Relaxed surfaces of Co2ZnSi (P4/mmm)

Miller indices refer to the conventional cell with roughly a = 2.7 Å, c = 5.9 Å. A slab's termination, or an adsorbate's site, needn't be the most stable one. Unless it was free, the lattice is the bulk crystal's, which may come from another functional.

A (102) slab (12 Co, 6 Si and 6 Zn atoms, net moment 0.2 μB), relaxed in r2SCAN:
24
Lattice="2.7434 0 0 0 7.983 0 0 0 24.1692" pbc="T T F"
Zn 1.372 2.711 6.954
Co 0 4.812 7.144
Si 1.372 6.672 7.07
Co 0 0.568 7.203
Co 0 6.673 9.044
Si 1.372 0.567 9.058
Co 0 2.475 9.165
Zn 1.372 4.57 9.156
Co 0 0.554 10.952
Si 1.372 2.428 11.058
Zn 1.372 6.415 11.12
Co 0 4.301 11.213
Zn 1.372 0.242 13.049
Co 0 2.355 12.956
Si 1.372 4.229 13.111
Co 0 6.103 13.217
Zn 1.372 2.086 15.013
Co 0 4.181 15.005
Si 1.372 6.09 15.112
Co 0 7.966 15.125
Co 0 1.845 17.025
Co 0 6.089 16.966
Si 1.372 7.967 17.1
Zn 1.372 3.945 17.215

A (001) slab (16 Co, 8 Si and 8 Zn atoms, net moment 0.8 μB), relaxed in r2SCAN:
32
Lattice="2.7434 0 0 0 10.8104 0 0 0 25.7693" pbc="T T F"
Zn 1.372 1.275 7.108
Zn 1.372 4.13 7.108
Co 0 2.703 8.615
Co 0 5.422 8.66
Co 0 8.108 8.658
Co 0 10.794 8.66
Si 1.372 1.329 9.944
Si 1.372 4.076 9.944
Si 1.372 6.779 9.928
Si 1.372 9.437 9.928
Co 0 2.703 11.24
Co 0 5.42 11.272
Co 0 8.108 11.31
Co 0 10.795 11.272
Zn 1.372 1.348 12.866
Zn 1.372 4.057 12.866
Zn 1.372 6.753 12.904
Zn 1.372 9.462 12.904
Co 0 0.015 14.497
Co 0 2.703 14.46
Co 0 5.39 14.497
Co 0 8.108 14.529
Si 1.372 1.373 15.842
Si 1.372 4.032 15.842
Si 1.372 6.735 15.825
Si 1.372 9.481 15.825
Co 0 0.017 17.109
Co 0 2.703 17.111
Co 0 5.388 17.109
Co 0 8.108 17.155
Zn 1.372 6.681 18.662
Zn 1.372 9.535 18.662

A (110) slab (24 Co, 12 Si and 12 Zn atoms), relaxed in r2SCAN:
48
Lattice="5.8746 0 0 0 7.702 0 0 0 23.6464" pbc="T T F"
Zn 0 2.013 6.944
Zn 0 5.864 6.944
Co 1.611 0.09 7.04
Co 4.264 0.09 7.04
Si 2.937 2.009 6.977
Co 1.611 3.941 7.04
Co 4.264 3.941 7.04
Si 2.937 5.86 6.977
Zn 0 0.098 8.908
Si 2.937 0.097 8.936
Zn 0 3.949 8.908
Si 2.937 3.949 8.936
Co 1.622 2.021 8.966
Co 4.252 2.021 8.966
Co 1.622 5.872 8.966
Co 4.252 5.872 8.966
Co 1.614 0.121 10.86
Co 4.26 0.121 10.86
Zn 0 2.047 10.86
Si 2.937 2.046 10.871
Co 1.614 3.972 10.86
Co 4.26 3.972 10.86
Zn 0 5.898 10.86
Si 2.937 5.897 10.871
Zn 0 0.138 12.786
Si 2.937 0.139 12.775
Co 1.614 2.064 12.787
Co 4.26 2.064 12.787
Zn 0 3.989 12.786
Si 2.937 3.99 12.775
Co 1.614 5.915 12.787
Co 4.26 5.915 12.787
Co 1.622 0.164 14.68
Co 4.252 0.164 14.68
Zn 0 2.087 14.738
Si 2.937 2.088 14.711
Co 1.622 4.015 14.68
Co 4.252 4.015 14.68
Zn 0 5.938 14.738
Si 2.937 5.939 14.711
Co 1.611 2.095 16.606
Co 4.264 2.095 16.606
Co 1.611 5.946 16.606
Co 4.264 5.946 16.606
Zn 0 0.172 16.703
Si 2.937 0.176 16.67
Zn 0 4.023 16.703
Si 2.937 4.027 16.67

A (103) slab (28 Co, 14 Si and 14 Zn atoms), relaxed in r2SCAN with the first 20 atoms held:
56
Lattice="5.4052 0 0 0 10.1117 0 0 0 24.6552" pbc="T T F"
Si 1.351 8.469 10.473
Si 4.054 8.469 10.473
Co 0 0.239 10.748
Co 2.703 0.239 10.748
Zn 1.351 2.297 11.27
Zn 4.054 2.297 11.27
Co 0 4.354 11.792
Co 2.703 4.354 11.792
Si 1.351 6.236 12.067
Si 4.054 6.236 12.067
Co 0 8.118 12.342
Co 2.703 8.118 12.342
Zn 1.351 0.064 12.864
Zn 4.054 0.064 12.864
Co 0 2.121 13.385
Co 2.703 2.121 13.385
Si 1.351 4.003 13.661
Si 4.054 4.003 13.661
Co 0 5.885 13.936
Co 2.703 5.885 13.936
Co 0 0.979 7.05
Co 2.703 0.979 7.05
Si 1.351 2.841 7.357
Si 4.054 2.841 7.357
Co 0 4.697 7.556
Co 2.703 4.697 7.556
Zn 1.351 6.778 7.992
Zn 4.054 6.778 7.992
Co 0 8.828 8.606
Co 2.703 8.828 8.606
Si 1.351 0.586 8.874
Si 4.054 0.586 8.874
Co 0 2.46 9.24
Co 2.703 2.46 9.24
Zn 1.351 4.542 9.65
Zn 4.054 4.542 9.65
Co 0 6.591 10.208
Co 2.703 6.591 10.208
Zn 1.351 7.928 14.454
Zn 4.054 7.928 14.454
Co 0 9.992 14.906
Co 2.703 9.992 14.906
Si 1.351 1.746 15.229
Si 4.054 1.746 15.229
Co 0 3.675 15.519
Co 2.703 3.675 15.519
Zn 1.351 5.715 16.188
Zn 4.054 5.715 16.188
Co 0 7.787 16.505
Co 2.703 7.787 16.505
Si 1.351 9.604 16.857
Si 4.054 9.604 16.857
Co 0 1.346 17.039
Co 2.703 1.346 17.039
Zn 1.351 3.309 17.595
Zn 4.054 3.309 17.595
